Relaxed structures from a DFT study of an O vacancy near the interface of orthorhombic Hf0.5Zr0.5O2(100) on amorphous SiO2

They can include metastable forms and reference structures, such as a clean host or a free molecule. Learned potentials proposed many of the starting structures, and made any amorphous part.

A reaction's end (HHf25O173Si37Zr25, charge +1), relaxed in r2SCAN:
261
Lattice="11.3069 0 0 0.0483 11.343 0 0 0 25.8547" pbc="T T T"
O 11.183 10.268 0.023
O 6.731 1.061 0.135
O 2.867 6.008 0.116
O 4.939 7.656 0.223
O 9.304 1.867 0.262
O 0.35 6.779 0.283
O 7.261 8.842 0.265
O 4.876 4.115 0.388
O 2.439 10.923 0.361
Zr 2.414 1.837 0.949
Zr 9.109 4.11 0.931
Hf 1.093 4.978 0.941
Hf 3.55 9.304 1.053
Zr 11.288 8.598 1.175
Hf 5.908 2.771 1.339
Zr 4.631 5.84 1.275
Zr 6.827 10.7 1.268
Hf 10.459 0.605 1.429
Hf 8.225 7.387 1.391
O 8.793 10.735 1.739
O 4.248 1.59 1.771
O 10.914 3.683 1.818
O 6.584 6.19 1.846
O 1.858 8.438 1.867
O 7.679 3.316 2.413
O 2.021 3.4 2.447
O 5.313 10.082 2.401
O 0.927 1.084 2.459
O 9.906 7.921 2.548
O 3.184 5.577 2.637
O 8.888 5.601 2.578
O 6.48 1.021 2.736
O 4.155 7.91 2.655
O 11.033 10.228 2.681
O 0.688 6.125 2.922
O 5.277 4.023 2.997
O 7.481 8.66 2.971
O 3.002 10.723 3.026
O 9.778 1.619 3.103
Zr 4.59 0.508 3.615
Zr 0.253 2.849 3.613
Zr 7.048 5.111 3.639
Zr 2.415 7.326 3.61
Zr 9.261 9.692 3.714
Hf 7.942 1.812 4.013
Hf 3.421 4.075 4.011
Hf 10.296 6.297 4.008
Hf 5.643 8.587 3.955
Hf 1.247 10.882 3.979
O 3.483 1.983 4.46
O 10.326 4.236 4.518
O 5.81 6.525 4.466
O 1.236 8.791 4.495
O 8.082 11.098 4.522
O 0.498 1.281 5.042
O 5.056 10.335 5.03
O 7.289 3.553 5.057
O 2.747 5.809 5.118
O 9.566 8.087 5.053
O 1.672 3.552 5.249
O 8.46 5.826 5.221
O 6.17 1.295 5.337
O 3.934 8.081 5.263
O 10.704 10.382 5.274
O 4.677 4.249 5.718
O 0.177 6.515 5.719
O 6.954 8.809 5.677
O 2.461 11.08 5.725
O 9.158 2.012 5.764
Zr 2.297 1.797 6.294
Zr 9.099 4.08 6.298
Zr 4.564 6.343 6.278
Zr 0.069 8.628 6.268
Zr 6.845 10.886 6.285
Hf 10.361 0.631 6.613
Hf 8.116 7.424 6.585
Hf 3.642 9.676 6.611
Hf 5.85 2.877 6.662
Hf 1.353 5.132 6.665
O 6.421 6.23 7.112
O 1.92 8.548 7.132
O 4.126 1.743 7.197
O 10.938 3.974 7.186
O 8.673 10.837 7.178
O 0.815 1.134 7.633
O 9.88 7.958 7.647
O 7.61 3.435 7.731
O 3.136 5.654 7.707
O 5.39 10.238 7.663
O 11.035 10.217 7.834
O 8.775 5.688 7.852
O 4.271 7.981 7.873
O 6.521 1.158 7.992
O 1.974 3.396 7.981
O 7.502 8.565 8.334
O 9.754 1.758 8.442
O 5.223 3.954 8.439
O 0.741 6.272 8.356
O 3.048 10.817 8.389
Zr 6.928 5.229 8.913
Zr 2.496 7.439 8.885
Zr 9.208 9.744 8.886
Zr 4.734 0.639 8.966
Zr 0.155 2.887 8.978
Hf 10.197 6.433 9.185
Hf 1.2 10.841 9.159
Hf 5.692 8.71 9.292
Hf 7.916 1.935 9.359
Hf 3.414 4.051 9.361
O 5.677 6.612 9.697
O 1.207 8.783 9.663
O 10.308 4.369 9.863
O 3.506 1.968 10.012
O 8.28 11.291 9.989
O 0.598 1.219 10.18
O 9.597 8.164 10.245
O 2.708 5.832 10.283
O 5.153 10.468 10.262
O 7.283 3.714 10.435
O 8.391 5.993 10.411
O 10.698 10.389 10.368
O 3.879 8.212 10.569
O 6.173 1.466 10.651
O 1.576 3.551 10.713
O 11.296 6.559 11.037
O 7.012 8.961 10.953
O 4.64 4.3 11.078
O 9.162 2.227 11.165
O 2.264 10.845 11.154
Zr 2.191 1.548 11.532
Zr 9.013 4.3 11.507
Zr 4.451 6.413 11.467
Zr 0.126 8.68 11.451
Hf 9.976 0.424 11.672
Zr 6.731 10.97 11.694
Hf 8.23 7.579 11.846
Hf 1.232 5.305 11.876
Hf 5.898 3.055 12.125
O 6.379 6.4 12.178
O 1.813 8.225 12.322
Hf 3.346 9.494 12.335
O 10.812 4.013 12.636
O 8.463 11.119 12.611
O 0.222 1.472 12.761
O 3 5.828 12.873
O 9.888 8.195 12.901
O 10.983 10.341 12.941
O 3.467 1.04 13.012
O 8.769 5.833 13.012
O 5.145 10.407 13.104
O 6.083 1.283 13.168
O 4.607 7.767 13.211
O 7.443 3.826 13.252
Si 0.307 2.902 13.424
O 1.89 3.301 13.359
O 7.286 8.322 13.544
O 4.55 3.462 13.619
Si 6.103 7.271 13.591
Si 4.789 0.519 13.81
O 0.792 5.862 13.819
Si 10.328 9.307 14.018
Si 7.798 5.177 14.158
O 2.688 9.887 14.203
Si 3.196 3.548 14.441
Si 2.271 6.151 14.362
O 6.488 6.057 14.643
H 11.193 2.745 14.903
O 0.282 8.766 14.863
O 9.182 9.658 15.108
O 2.896 4.922 15.227
O 2.512 7.471 15.238
Si 1.859 8.958 15.211
O 4.761 0.665 15.441
O 2.885 2.375 15.521
O 8.692 4.973 15.494
O 0.388 0.299 15.927
Si 11.173 1.752 16.256
Si 4.127 1.829 16.404
O 9.59 1.782 16.422
O 9.448 7.387 16.421
O 5.107 3.132 16.571
Si 9.155 8.98 16.591
Si 9.396 5.803 16.71
O 1.763 9.583 16.74
O 10.839 5.093 16.981
O 0.671 2.777 17.158
Si 0.501 10.495 17.157
O 7.543 3.047 17.375
O 7.736 9.196 17.382
O 10.398 9.712 17.37
Si 8.809 2.201 17.812
Si 6.076 3.557 17.796
O 3.672 1.411 17.908
Si 11.175 3.916 18.047
O 8.68 5.552 18.123
O 6.139 5.133 18.178
O 0.613 0.136 18.451
O 8.397 0.861 18.58
O 9.883 3.105 18.626
Si 7.072 8.935 18.869
Si 7.377 5.819 19.019
O 5.608 2.698 19.081
O 7.357 7.401 19.242
O 5.468 9.055 19.189
O 0.773 4.386 19.259
Si 4.27 1.836 19.379
O 1.368 6.928 19.659
O 0.736 9.435 19.877
O 7.793 9.989 19.861
Si 8.52 0.049 19.979
Si 0.34 10.98 19.978
O 4.69 0.498 20.148
Si 1.232 5.47 20.349
O 10.1 11.117 20.318
O 3.332 2.669 20.42
O 7.516 5.103 20.451
Si 1.595 8.268 20.544
O 3.145 8.721 20.515
Si 4.752 8.79 20.644
O 2.679 5.111 20.931
O 1.089 0.458 21.094
O 7.949 0.978 21.144
O 5.127 4.372 21.21
O 5.285 7.434 21.353
Si 3.615 3.922 21.451
O 0.207 5.558 21.602
Si 4.723 0.148 21.737
Si 6.625 4.637 21.719
O 5.161 9.935 21.721
O 0.953 8.021 22.018
O 7.271 3.28 22.278
O 3.302 0.371 22.414
Si 7.264 1.682 22.4
O 5.77 1.087 22.529
Si 1.734 0.654 22.559
Si 0.429 6.669 22.779
O 6.535 5.766 22.876
Si 5.507 7.021 22.91
O 3.415 3.695 23.047
O 1.444 2.142 23.126
O 4.109 6.697 23.637
O 10.387 6.757 23.655
O 1.214 10.937 23.656
O 8.112 1.375 23.751
O 1.626 6.289 23.777
O 6.204 8.222 23.761
Si 2.536 2.861 24.134
Si 2.832 6.967 24.635
O 3.326 1.738 24.968
O 2.669 8.492 25.145
Si 1.131 11.103 25.249
Si 7.932 1.89 25.254
Si 10.19 6.437 25.252
Si 5.884 8.682 25.258
O 1.875 3.588 25.481
O 10.688 4.793 25.511
O 7.441 3.395 25.612
O 5.209 10.109 25.629
O 0.588 1.229 25.776
O 8.64 5.89 25.807
O 9.681 7.979 25.845

A reaction's end (HHf25O173Si37Zr25, charge +1), relaxed in r2SCAN:
261
Lattice="11.3069 0 0 0.0483 11.343 0 0 0 25.8547" pbc="T T T"
O 11.195 10.263 0.019
O 6.74 1.056 0.12
O 2.866 6.011 0.095
O 4.939 7.661 0.229
O 9.309 1.858 0.251
O 0.358 6.777 0.267
O 7.264 8.841 0.272
O 4.88 4.113 0.387
O 2.45 10.93 0.363
Zr 2.418 1.838 0.944
Zr 9.113 4.103 0.928
Hf 1.098 4.98 0.942
Hf 3.553 9.309 1.065
Zr 11.29 8.591 1.171
Hf 5.912 2.766 1.332
Zr 4.627 5.84 1.267
Zr 6.83 10.703 1.269
Hf 10.462 0.599 1.427
Hf 8.227 7.38 1.389
O 8.795 10.73 1.738
O 4.252 1.584 1.769
O 10.918 3.681 1.817
O 6.581 6.185 1.844
O 1.859 8.434 1.866
O 7.679 3.311 2.409
O 2.022 3.393 2.447
O 5.319 10.076 2.405
O 0.929 1.078 2.459
O 9.907 7.915 2.543
O 3.175 5.571 2.623
O 8.886 5.595 2.58
O 6.482 1.018 2.732
O 4.154 7.906 2.664
O 11.033 10.222 2.681
O 0.683 6.124 2.919
O 5.276 4.016 2.996
O 7.484 8.646 2.978
O 3.003 10.714 3.026
O 9.778 1.615 3.1
Zr 4.592 0.503 3.617
Zr 0.253 2.842 3.614
Zr 7.044 5.104 3.639
Zr 2.412 7.319 3.614
Zr 9.26 9.683 3.716
Hf 7.943 1.804 4.015
Hf 3.421 4.068 4.007
Hf 10.293 6.289 4.01
Hf 5.645 8.58 3.961
Hf 1.247 10.874 3.981
O 3.481 1.976 4.46
O 10.326 4.229 4.522
O 5.81 6.517 4.471
O 1.237 8.783 4.499
O 8.08 11.091 4.523
O 0.495 1.273 5.043
O 5.054 10.329 5.033
O 7.288 3.545 5.058
O 2.747 5.8 5.112
O 9.564 8.077 5.054
O 1.67 3.545 5.25
O 8.458 5.817 5.229
O 6.167 1.288 5.336
O 3.935 8.072 5.275
O 10.704 10.372 5.28
O 4.675 4.241 5.72
O 0.178 6.508 5.72
O 6.953 8.801 5.685
O 2.46 11.072 5.728
O 9.157 2.003 5.767
Zr 2.293 1.789 6.295
Zr 9.093 4.071 6.303
Zr 4.562 6.332 6.285
Zr 0.063 8.618 6.276
Zr 6.839 10.88 6.291
Hf 10.357 0.619 6.619
Hf 8.111 7.413 6.594
Hf 3.635 9.666 6.62
Hf 5.845 2.869 6.667
Hf 1.349 5.122 6.666
O 6.416 6.222 7.125
O 1.911 8.542 7.144
O 4.121 1.735 7.2
O 10.931 3.97 7.194
O 8.67 10.824 7.18
O 0.811 1.123 7.636
O 7.605 3.428 7.738
O 3.128 5.646 7.705
O 9.874 7.945 7.651
O 5.384 10.23 7.668
O 11.028 10.208 7.849
O 8.769 5.676 7.869
O 4.259 7.973 7.89
O 6.512 1.152 7.992
O 1.969 3.387 7.982
O 7.493 8.554 8.344
O 9.749 1.749 8.445
O 5.219 3.946 8.447
O 0.733 6.262 8.361
O 3.04 10.809 8.399
Zr 6.92 5.22 8.933
Zr 2.485 7.419 8.896
Zr 9.197 9.732 8.896
Zr 4.724 0.637 8.977
Zr 0.154 2.874 8.978
Hf 10.192 6.414 9.199
Hf 1.196 10.829 9.172
Hf 5.682 8.704 9.3
Hf 7.909 1.925 9.364
Hf 3.409 4.039 9.372
O 5.665 6.609 9.712
O 1.203 8.768 9.685
O 10.323 4.354 9.894
O 3.496 1.961 10.023
O 8.254 11.274 9.977
O 0.584 1.206 10.185
O 9.591 8.143 10.248
O 2.696 5.814 10.29
O 5.145 10.463 10.27
O 8.392 5.969 10.429
O 10.687 10.372 10.39
O 7.29 3.703 10.454
O 3.86 8.216 10.6
O 6.167 1.462 10.65
O 1.573 3.53 10.709
O 7.003 8.952 10.96
O 4.64 4.296 11.08
O 11.298 6.536 11.066
O 9.156 2.206 11.17
O 2.251 10.844 11.166
Zr 9.036 4.271 11.541
Zr 4.424 6.406 11.482
Zr 0.117 8.658 11.461
Zr 2.157 1.571 11.558
Hf 10.001 0.426 11.689
Zr 6.733 10.963 11.691
Hf 8.207 7.557 11.843
Hf 1.184 5.234 11.921
Hf 5.907 3.058 12.125
O 6.357 6.384 12.189
Hf 3.319 9.514 12.338
O 1.794 8.252 12.377
O 8.467 11.114 12.601
O 10.798 3.938 12.718
O 0.249 1.458 12.757
O 2.954 5.821 12.872
O 9.863 8.188 12.894
O 3.442 1.02 13.034
O 8.762 5.825 13.022
O 10.981 10.335 12.978
O 5.122 10.392 13.116
O 6.073 1.272 13.156
O 4.583 7.747 13.242
O 7.447 3.814 13.282
O 1.872 3.289 13.37
O 7.269 8.305 13.548
Si 0.267 2.832 13.609
O 4.545 3.462 13.606
Si 6.086 7.254 13.604
Si 4.784 0.513 13.807
O 0.762 5.853 13.854
Si 10.283 9.293 14.013
Si 7.802 5.174 14.178
O 2.574 9.959 14.237
Si 3.187 3.547 14.424
Si 2.247 6.142 14.371
O 6.483 6.044 14.657
O 0.218 8.747 14.895
O 9.13 9.679 15.081
H 1.18 0.171 15.177
O 2.902 4.921 15.226
O 2.485 7.478 15.241
Si 1.799 8.941 15.208
O 4.778 0.65 15.44
O 2.924 2.367 15.514
O 8.705 5.014 15.518
O 0.501 0.411 15.848
Si 11.213 2.07 15.838
O 9.692 1.784 16.301
Si 4.175 1.837 16.395
O 9.424 7.446 16.456
O 5.174 3.119 16.556
Si 9.103 9.034 16.574
Si 9.414 5.854 16.726
O 1.704 9.636 16.722
O 0.698 2.89 16.97
O 10.88 5.198 16.975
Si 0.471 10.547 17.192
O 7.617 3.001 17.337
O 10.341 9.833 17.319
O 7.691 9.253 17.363
Si 8.93 2.177 17.709
Si 6.161 3.522 17.778
O 3.707 1.425 17.897
Si 11.245 3.954 17.959
O 8.727 5.572 18.149
O 6.205 5.099 18.164
O 0.589 0.209 18.44
O 8.536 0.846 18.514
O 9.968 3.114 18.526
Si 7.052 8.966 18.857
Si 7.404 5.834 19.015
O 5.676 2.671 19.066
O 0.834 4.39 19.199
O 7.348 7.424 19.192
O 5.453 9.071 19.198
Si 4.314 1.843 19.366
O 1.383 6.938 19.63
O 0.792 9.468 19.796
O 7.785 10.03 19.831
Si 8.558 0.07 19.939
Si 0.356 11.002 19.971
O 4.698 0.492 20.133
Si 1.256 5.471 20.31
O 10.117 11.076 20.336
O 3.378 2.684 20.4
O 7.535 5.159 20.466
Si 1.591 8.279 20.515
O 3.145 8.713 20.545
Si 4.753 8.795 20.659
O 2.698 5.12 20.911
O 1.109 0.461 21.092
O 7.987 1.03 21.084
O 5.151 4.39 21.203
Si 3.639 3.937 21.438
O 5.307 7.444 21.358
O 0.226 5.56 21.564
Si 4.741 0.161 21.724
Si 6.645 4.66 21.721
O 5.163 9.944 21.73
O 0.888 8.047 21.964
O 7.3 3.301 22.263
O 3.326 0.401 22.409
Si 7.299 1.701 22.363
O 5.806 1.1 22.488
Si 1.754 0.664 22.559
Si 0.419 6.679 22.742
O 6.543 5.774 22.891
Si 5.518 7.031 22.917
O 3.424 3.702 23.033
O 1.454 2.151 23.123
O 4.117 6.711 23.636
O 10.386 6.737 23.638
O 8.127 1.383 23.727
O 1.633 6.338 23.733
O 1.238 10.942 23.653
O 6.212 8.233 23.768
Si 2.548 2.872 24.128
Si 2.832 6.984 24.624
O 3.337 1.748 24.963
O 2.674 8.506 25.147
Si 7.939 1.886 25.237
Si 10.194 6.43 25.241
Si 1.143 11.102 25.248
Si 5.886 8.686 25.266
O 1.881 3.594 25.475
O 10.694 4.788 25.51
O 7.448 3.389 25.603
O 5.213 10.113 25.636
O 0.595 1.226 25.773
O 8.645 5.884 25.805
O 9.684 7.971 25.836

A reaction's end (HHf25O173Si37Zr25, charge +1), relaxed in HSE06:
261
Lattice="11.3069 0 0 0.0483 11.343 0 0 0 25.8547" pbc="T T T"
O 9.693 7.967 0.014
O 11.207 10.244 0.05
O 2.882 5.997 0.122
O 6.753 1.055 0.16
O 4.958 7.649 0.241
O 9.318 1.871 0.27
O 0.362 6.778 0.297
O 7.273 8.846 0.274
O 4.909 4.134 0.403
O 2.454 10.922 0.374
Zr 9.119 4.111 0.949
Zr 2.41 1.823 0.96
Hf 1.103 4.976 0.962
Hf 3.56 9.295 1.063
Zr 11.293 8.58 1.201
Zr 4.639 5.838 1.289
Zr 6.832 10.692 1.286
Hf 10.46 0.592 1.438
Hf 5.916 2.775 1.353
Hf 8.226 7.383 1.404
O 4.241 1.613 1.789
O 10.912 3.71 1.849
O 8.788 10.742 1.759
O 6.582 6.199 1.874
O 1.86 8.453 1.885
O 7.681 3.322 2.425
O 5.316 10.086 2.411
O 0.922 1.084 2.464
O 2.011 3.391 2.458
O 3.178 5.576 2.633
O 8.881 5.602 2.594
O 9.901 7.923 2.561
O 6.473 1.021 2.746
O 4.15 7.91 2.667
O 11.025 10.221 2.693
O 0.694 6.155 2.931
O 5.283 4.045 3
O 7.486 8.68 2.971
O 3.009 10.746 3.035
O 9.787 1.629 3.104
Zr 4.587 0.507 3.616
Zr 0.248 2.842 3.619
Zr 7.047 5.112 3.649
Zr 2.414 7.321 3.613
Zr 9.259 9.688 3.722
Hf 7.946 1.809 4.021
Hf 3.422 4.073 4.013
Hf 10.296 6.295 4.019
Hf 5.646 8.587 3.964
Hf 1.249 10.877 3.985
O 3.509 1.988 4.478
O 10.349 4.242 4.536
O 5.831 6.533 4.483
O 1.257 8.793 4.51
O 8.104 11.103 4.536
O 0.508 1.278 5.039
O 5.064 10.342 5.03
O 7.299 3.556 5.058
O 2.755 5.81 5.112
O 9.573 8.088 5.057
O 8.47 5.821 5.228
O 6.193 1.292 5.349
O 1.682 3.544 5.252
O 3.949 8.076 5.273
O 10.714 10.374 5.277
O 4.689 4.265 5.714
O 0.189 6.531 5.718
O 6.97 8.825 5.672
O 2.472 11.093 5.722
O 9.175 2.027 5.759
Zr 2.301 1.792 6.289
Zr 9.103 4.078 6.298
Zr 4.567 6.338 6.278
Zr 0.073 8.625 6.267
Zr 6.851 10.883 6.284
Hf 10.362 0.63 6.612
Hf 8.116 7.425 6.588
Hf 3.643 9.676 6.611
Hf 5.849 2.879 6.662
Hf 1.353 5.132 6.662
O 6.417 6.249 7.122
O 1.915 8.568 7.142
O 4.121 1.764 7.205
O 10.932 3.994 7.197
O 8.67 10.853 7.19
O 0.815 1.142 7.62
O 9.883 7.964 7.644
O 7.612 3.442 7.725
O 3.134 5.665 7.694
O 5.392 10.245 7.652
O 11.03 10.221 7.83
O 8.766 5.693 7.851
O 4.26 7.989 7.879
O 6.51 1.167 7.994
O 1.966 3.404 7.979
O 0.748 6.286 8.347
O 7.512 8.584 8.326
O 9.763 1.774 8.433
O 5.231 3.975 8.43
O 3.056 10.835 8.379
Zr 6.928 5.231 8.907
Zr 2.49 7.439 8.877
Zr 9.216 9.742 8.878
Zr 4.731 0.639 8.956
Zr 0.157 2.886 8.967
Hf 10.2 6.427 9.18
Hf 1.206 10.836 9.153
Hf 5.697 8.713 9.285
Hf 7.918 1.935 9.352
Hf 3.418 4.047 9.355
O 5.694 6.619 9.697
O 1.218 8.786 9.667
O 10.326 4.37 9.87
O 3.524 1.971 10.016
O 8.31 11.296 9.993
O 0.613 1.222 10.158
O 9.597 8.164 10.234
O 5.172 10.478 10.24
O 2.719 5.833 10.267
O 7.294 3.718 10.421
O 8.402 5.984 10.403
O 10.707 10.383 10.358
O 6.19 1.466 10.643
O 3.885 8.209 10.566
O 1.591 3.545 10.704
O 7.018 8.975 10.946
O 11.308 6.569 11.02
O 4.651 4.315 11.062
O 2.278 10.857 11.139
O 9.164 2.235 11.15
Zr 4.455 6.415 11.449
Zr 0.114 8.677 11.438
Zr 2.189 1.544 11.516
Zr 9.016 4.295 11.494
Hf 9.954 0.419 11.654
Zr 6.723 10.977 11.684
Hf 8.222 7.577 11.831
Hf 1.23 5.299 11.86
Hf 5.897 3.058 12.11
O 6.376 6.401 12.165
O 1.792 8.245 12.314
Hf 3.336 9.488 12.328
O 10.807 4.007 12.63
O 8.44 11.144 12.603
O 0.222 1.472 12.729
O 2.996 5.838 12.847
O 9.883 8.191 12.887
O 10.952 10.338 12.924
O 3.446 1.044 13.004
O 8.764 5.827 12.991
O 6.064 1.287 13.147
O 5.132 10.421 13.078
O 7.441 3.829 13.235
O 4.607 7.761 13.191
Si 0.301 2.892 13.409
O 1.878 3.298 13.357
O 7.281 8.315 13.529
O 4.537 3.457 13.594
Si 6.1 7.268 13.575
Si 4.772 0.527 13.792
O 0.798 5.855 13.796
Si 10.316 9.301 14.005
Si 7.794 5.18 14.139
O 2.69 9.881 14.198
Si 2.271 6.151 14.337
Si 3.192 3.547 14.425
O 6.483 6.054 14.623
O 0.277 8.776 14.848
H 11.168 2.717 14.883
O 9.175 9.645 15.102
O 2.903 4.927 15.2
O 2.499 7.468 15.219
Si 1.852 8.956 15.198
O 4.753 0.671 15.422
O 2.888 2.387 15.517
O 8.682 4.989 15.48
O 0.381 0.303 15.943
Si 11.155 1.749 16.264
Si 4.128 1.831 16.391
O 9.575 1.773 16.432
O 9.446 7.388 16.427
O 5.109 3.129 16.558
Si 9.153 8.978 16.589
Si 9.381 5.806 16.705
O 1.755 9.576 16.727
O 10.818 5.095 16.984
O 0.647 2.786 17.152
Si 0.501 10.488 17.158
O 7.531 3.046 17.375
O 7.738 9.194 17.386
O 10.395 9.712 17.361
Si 8.793 2.199 17.818
Si 6.065 3.56 17.786
O 3.677 1.411 17.895
Si 11.153 3.92 18.047
O 8.657 5.554 18.112
O 6.126 5.136 18.164
O 0.624 0.113 18.46
O 8.379 0.872 18.6
O 9.866 3.106 18.623
Si 7.068 8.934 18.869
Si 7.358 5.819 19.01
O 5.59 2.714 19.072
O 7.343 7.399 19.238
O 5.466 9.055 19.194
O 0.742 4.386 19.265
Si 4.262 1.841 19.368
O 1.354 6.915 19.666
O 0.723 9.417 19.887
O 7.788 9.988 19.86
Si 8.515 0.046 19.987
Si 0.336 10.962 19.985
O 4.686 0.511 20.145
O 10.095 11.11 20.306
O 3.322 2.667 20.408
O 7.486 5.099 20.439
Si 1.217 5.46 20.357
Si 1.589 8.253 20.546
O 3.137 8.703 20.5
Si 4.74 8.79 20.643
O 2.664 5.093 20.924
O 1.071 0.429 21.117
O 7.963 0.962 21.169
O 5.109 4.359 21.239
O 5.277 7.447 21.368
Si 3.596 3.908 21.454
O 0.209 5.551 21.622
Si 4.713 0.158 21.73
Si 6.613 4.632 21.717
O 5.13 9.942 21.714
O 0.954 8.011 22.02
O 7.267 3.276 22.267
O 3.296 0.394 22.409
Si 7.264 1.68 22.407
O 5.773 1.079 22.523
Si 1.724 0.638 22.574
Si 0.436 6.666 22.793
O 6.538 5.77 22.864
Si 5.512 7.025 22.917
O 3.371 3.672 23.043
O 1.415 2.116 23.152
O 4.124 6.694 23.653
O 10.4 6.749 23.677
O 1.232 10.914 23.676
O 8.101 1.386 23.766
O 1.64 6.303 23.786
O 6.209 8.221 23.774
Si 2.51 2.844 24.147
Si 2.849 6.962 24.649
O 3.309 1.735 24.983
O 2.696 8.484 25.165
Si 7.942 1.89 25.273
Si 10.202 6.432 25.273
Si 5.896 8.677 25.273
Si 1.144 11.086 25.267
O 1.866 3.572 25.501
O 10.694 4.793 25.54
O 7.455 3.39 25.639
O 5.224 10.1 25.652
O 0.592 1.206 25.791
O 8.654 5.884 25.832
